Relaxed crystal structures

MnAlBr5 (C2/c), relaxed in r2SCAN+U+rVV10:
{"group": "C2/c", "cell": {"a": 8.733, "b": 11.544, "c": 9.387, "beta": 112.9}, "sites": [["Mn", "4b", 0, 0.5, 0], ["Al", "4e", 0, 0.1881, 0.25], ["Br", "8f", 0.1761, 0.0718, 0.4479], ["Br", "8f", 0.1507, 0.2981, 0.1444], ["Br", "4e", 0, 0.5908, 0.25]]}

Mn2SnBr6 (Pnnm), relaxed in r2SCAN+U+rVV10:
{"group": "Pnnm", "cell": {"a": 6.729, "b": 6.326, "c": 12.215}, "sites": [["Sn", "2a", 0, 0, 0], ["Mn", "4e", 0, 0, 0.3324], ["Br", "4g", 0.3597, 0.2706, 0], ["Br", "8h", 0.3355, 0.2467, 0.3195]]}

NiMnBr4 (P21212), relaxed in r2SCAN+U+rVV10:
{"group": "P2_12_12", "cell": {"a": 6.385, "b": 6.006, "c": 7.646}, "sites": [["Mn", "2a", 0, 0, 0.1287], ["Ni", "2a", 0, 0, 0.6201], ["Br", "4c", 0.3413, 0.2698, 0.1354], ["Br", "4c", 0.3347, 0.2611, 0.6167]]}

MnBr2 (Pna21), relaxed in r2SCAN+U+rVV10:
{"group": "Pna2_1", "cell": {"a": 6.957, "b": 8.111, "c": 6.577}, "sites": [["Mn", "4a", 0.0871, 0.1248, 0.375], ["Br", "4a", 0.0824, 0.1322, -0.0082], ["Br", "4a", 0.0745, 0.6192, 1.0073]]}
